Relaxed structures from a DFT study of Mn on Ta's site in TaN (P-6m2)

They can include metastable forms and reference structures, such as a clean host or a free molecule. Learned potentials proposed many of the starting structures, and made any amorphous part.

A periodic cell (MnN48Ta47, net moment 2.2 μB), relaxed in PBEsol:
96
Lattice="0 -10.1294 0 -8.7723 5.0647 0 0 0 -11.4834" pbc="T T T"
N 0 -8.441 -10.056
N -4.397 -5.915 -10.055
N -1.462 -5.909 -10.056
N -5.848 -3.377 -10.056
N -2.924 -3.376 -10.056
N -1.451 -0.85 -10.055
N -7.31 -0.831 -10.055
N -4.387 -0.844 -10.056
N -2.924 1.689 -10.056
N -7.31 -5.863 -10.028
N -0.04 -3.4 -10.028
N -5.808 1.665 -10.028
Ta -7.31 2.532 -8.667
Ta -1.462 -7.597 -8.615
Ta -8.767 -5.061 -8.615
Ta -5.853 -5.061 -8.615
Ta -2.928 -5.067 -8.614
Ta -0.006 -5.062 -8.615
Ta -7.31 -2.527 -8.614
Ta -4.386 -2.532 -8.615
Ta -1.463 -2.539 -8.615
Ta -5.843 0.003 -8.615
Ta -2.92 -0.003 -8.614
Ta -4.386 2.526 -8.615
N -4.388 -5.91 -7.175
N -1.463 -5.908 -7.177
N -8.771 -3.376 -7.177
N -5.849 -3.376 -7.177
N -2.924 -3.378 -7.177
N -7.31 -0.842 -7.175
N -4.385 -0.843 -7.177
N -1.46 -0.845 -7.175
N -8.766 1.692 -7.186
N -5.855 1.692 -7.186
N -2.924 1.687 -7.177
N -7.31 4.213 -7.186
Ta -1.462 -7.597 -5.742
Ta -5.849 -5.067 -5.742
Ta -2.925 -5.065 -5.742
Ta -7.31 -2.532 -5.742
Ta -4.386 -2.532 -5.742
Ta -1.46 -2.532 -5.742
Ta -8.771 0.002 -5.742
Ta -5.85 0.002 -5.742
Ta -2.923 0 -5.742
Ta 0.001 -0.002 -5.742
Ta -7.31 2.532 -5.742
Ta -4.389 2.533 -5.742
N -4.388 -5.91 -4.308
N -1.463 -5.908 -4.306
N -8.771 -3.376 -4.306
N -5.849 -3.376 -4.306
N -2.924 -3.378 -4.306
N -7.31 -0.842 -4.308
N -4.385 -0.843 -4.306
N -1.46 -0.845 -4.308
N -8.766 1.692 -4.297
N -5.855 1.692 -4.297
N -2.924 1.687 -4.306
N -7.31 4.213 -4.297
Ta -1.462 -7.597 -2.868
Ta -8.767 -5.061 -2.869
Ta -5.853 -5.061 -2.869
Ta -2.928 -5.067 -2.87
Ta -0.006 -5.062 -2.869
Ta -7.31 -2.527 -2.87
Ta -4.386 -2.532 -2.868
Ta -1.463 -2.539 -2.869
Ta -5.843 0.003 -2.869
Ta -2.92 -0.003 -2.87
Ta -4.386 2.526 -2.869
Ta -7.31 2.532 -2.816
N -7.31 -5.863 -1.455
N -0.04 -3.4 -1.455
N -5.808 1.665 -1.455
N 0 -8.441 -1.428
N -4.397 -5.915 -1.429
N -1.462 -5.909 -1.428
N -5.848 -3.377 -1.428
N -2.924 -3.376 -1.428
N -1.451 -0.85 -1.429
N -7.31 -0.831 -1.429
N -4.387 -0.844 -1.428
N -2.924 1.689 -1.428
Ta -1.462 -7.597 0
Ta -5.875 -5.079 0
Ta -2.93 -5.068 0
Ta -0.001 -5.034 0
Ta -7.31 -2.525 0
Ta -4.386 -2.532 0
Ta -1.436 -2.548 0
Ta -5.847 0.03 0
Ta -2.918 -0.003 0
Mn -7.31 2.532 0
Ta -4.412 2.516 0
Ta -8.746 5.05 0

A periodic cell (MnN48Ta47, net moment 2.2 μB), relaxed in r2SCAN:
96
Lattice="0 -10.1722 0 -8.8094 5.0861 0 0 0 -11.5388" pbc="T T T"
N 0 -8.475 -10.103
N -7.341 -5.881 -10.071
N -4.416 -5.94 -10.105
N -1.47 -5.935 -10.103
N -5.873 -3.389 -10.103
N -2.938 -3.391 -10.103
N -0.046 -3.417 -10.071
N -1.457 -0.854 -10.105
N -7.341 -0.835 -10.105
N -4.403 -0.849 -10.103
N -5.827 1.669 -10.071
N -2.935 1.695 -10.103
Ta -1.468 -7.629 -8.656
Ta -8.803 -5.082 -8.655
Ta -5.879 -5.082 -8.655
Ta -2.942 -5.089 -8.655
Ta -0.007 -5.083 -8.655
Ta -1.469 -2.55 -8.655
Ta -7.341 -2.537 -8.655
Ta -4.405 -2.543 -8.656
Ta -5.866 0.003 -8.655
Ta -2.931 -0.003 -8.655
Ta -7.341 2.543 -8.706
Ta -4.404 2.536 -8.655
N -4.407 -5.935 -7.21
N -1.47 -5.933 -7.212
N -8.808 -3.39 -7.212
N -5.874 -3.39 -7.212
N -2.937 -3.392 -7.212
N -7.341 -0.845 -7.21
N -4.403 -0.847 -7.212
N -1.466 -0.849 -7.21
N -8.804 1.698 -7.219
N -5.878 1.698 -7.219
N -2.936 1.694 -7.212
N -7.341 4.233 -7.219
Ta -1.468 -7.629 -5.769
Ta -5.874 -5.088 -5.769
Ta -2.937 -5.087 -5.769
Ta -7.341 -2.542 -5.769
Ta -4.405 -2.543 -5.769
Ta -1.466 -2.543 -5.769
Ta -8.808 0.001 -5.769
Ta -5.874 0.001 -5.769
Ta -2.935 -0.001 -5.769
Ta 0.001 -0.002 -5.769
Ta -7.341 2.543 -5.769
Ta -4.407 2.543 -5.769
N -4.407 -5.935 -4.329
N -1.47 -5.933 -4.327
N -8.808 -3.39 -4.327
N -5.874 -3.39 -4.327
N -2.937 -3.392 -4.327
N -7.341 -0.845 -4.329
N -4.403 -0.847 -4.327
N -1.466 -0.849 -4.329
N -8.804 1.698 -4.319
N -5.878 1.698 -4.319
N -2.936 1.694 -4.327
N -7.341 4.233 -4.319
Ta -1.468 -7.629 -2.883
Ta -8.803 -5.082 -2.883
Ta -5.879 -5.082 -2.883
Ta -2.942 -5.089 -2.884
Ta -0.007 -5.083 -2.883
Ta -1.469 -2.55 -2.883
Ta -7.341 -2.537 -2.884
Ta -4.405 -2.543 -2.883
Ta -5.866 0.003 -2.883
Ta -2.931 -0.003 -2.884
Ta -4.404 2.536 -2.883
Ta -7.341 2.543 -2.833
N -7.341 -5.881 -1.468
N -0.046 -3.417 -1.468
N -5.827 1.669 -1.468
N 0 -8.475 -1.435
N -4.416 -5.94 -1.434
N -1.47 -5.935 -1.435
N -5.873 -3.389 -1.435
N -2.938 -3.391 -1.435
N -1.457 -0.854 -1.434
N -7.341 -0.835 -1.434
N -4.403 -0.849 -1.435
N -2.935 1.695 -1.435
Ta -1.468 -7.629 0
Ta -8.785 -5.092 0
Ta -5.897 -5.092 0
Ta -2.944 -5.091 0
Ta -0.007 -5.062 0
Ta -1.451 -2.561 0
Ta -7.341 -2.534 0
Ta -4.405 -2.543 0
Ta -5.866 0.024 0
Ta -2.929 -0.005 0
Mn -7.341 2.543 0
Ta -4.422 2.525 0

A periodic cell (MnN48Ta47, net moment 2.2 μB), relaxed in RPBE:
96
Lattice="0 -10.2686 0 -8.8929 5.1343 0 0 0 -11.6514" pbc="T T T"
N 0 -8.555 -10.202
N -4.459 -5.997 -10.203
N -1.484 -5.992 -10.202
N -7.411 -5.935 -10.168
N -0.048 -3.45 -10.168
N -5.928 -3.421 -10.202
N -2.966 -3.424 -10.202
N -4.445 -0.857 -10.202
N -1.47 -0.863 -10.203
N -7.411 -0.841 -10.203
N -5.881 1.684 -10.168
N -2.962 1.711 -10.202
Ta -7.411 2.567 -8.793
Ta -1.482 -7.701 -8.741
Ta -8.887 -5.13 -8.74
Ta -5.935 -5.13 -8.74
Ta -2.97 -5.138 -8.739
Ta -0.007 -5.131 -8.74
Ta -7.411 -2.561 -8.739
Ta -4.446 -2.567 -8.741
Ta -1.483 -2.575 -8.74
Ta -5.922 0.003 -8.74
Ta -2.959 -0.003 -8.739
Ta -4.446 2.56 -8.74
N -4.449 -5.991 -7.28
N -1.484 -5.99 -7.282
N -8.892 -3.422 -7.282
N -5.93 -3.422 -7.282
N -2.965 -3.424 -7.282
N -7.411 -0.853 -7.28
N -4.445 -0.855 -7.282
N -1.48 -0.857 -7.28
N -8.887 1.715 -7.29
N -5.934 1.715 -7.29
N -2.964 1.71 -7.282
N -7.411 4.272 -7.29
Ta -1.482 -7.701 -5.826
Ta -5.929 -5.136 -5.826
Ta -2.965 -5.135 -5.826
Ta -7.411 -2.566 -5.826
Ta -4.446 -2.567 -5.826
Ta -1.48 -2.567 -5.826
Ta -8.891 0.002 -5.826
Ta -5.93 0.002 -5.826
Ta -2.963 -0.001 -5.826
Ta 0.001 -0.002 -5.826
Ta -7.411 2.567 -5.826
Ta -4.449 2.568 -5.826
N -4.449 -5.991 -4.371
N -1.484 -5.99 -4.37
N -8.892 -3.422 -4.37
N -5.93 -3.422 -4.37
N -2.965 -3.424 -4.37
N -7.411 -0.853 -4.371
N -4.445 -0.855 -4.37
N -1.48 -0.857 -4.371
N -8.887 1.715 -4.361
N -5.934 1.715 -4.361
N -2.964 1.71 -4.37
N -7.411 4.272 -4.361
Ta -1.482 -7.701 -2.911
Ta -8.887 -5.13 -2.911
Ta -5.935 -5.13 -2.911
Ta -2.97 -5.138 -2.912
Ta -0.007 -5.131 -2.911
Ta -7.411 -2.561 -2.912
Ta -4.446 -2.567 -2.911
Ta -1.483 -2.575 -2.911
Ta -5.922 0.003 -2.911
Ta -2.959 -0.003 -2.912
Ta -7.411 2.567 -2.858
Ta -4.446 2.56 -2.911
N -7.411 -5.935 -1.483
N -0.048 -3.45 -1.483
N -5.881 1.684 -1.483
N 0 -8.555 -1.449
N -4.459 -5.997 -1.449
N -1.484 -5.992 -1.449
N -5.928 -3.421 -1.449
N -2.966 -3.424 -1.449
N -4.445 -0.857 -1.449
N -1.47 -0.863 -1.449
N -7.411 -0.841 -1.449
N -2.962 1.711 -1.449
Ta -1.482 -7.701 0
Ta -8.866 -5.144 0
Ta -5.956 -5.144 0
Ta -2.972 -5.139 0
Ta -0.005 -5.106 0
Ta -7.411 -2.558 0
Ta -4.446 -2.567 0
Ta -1.46 -2.586 0
Ta -5.924 0.029 0
Ta -2.956 -0.005 0
Ta -4.469 2.549 0
Mn -7.411 2.567 0
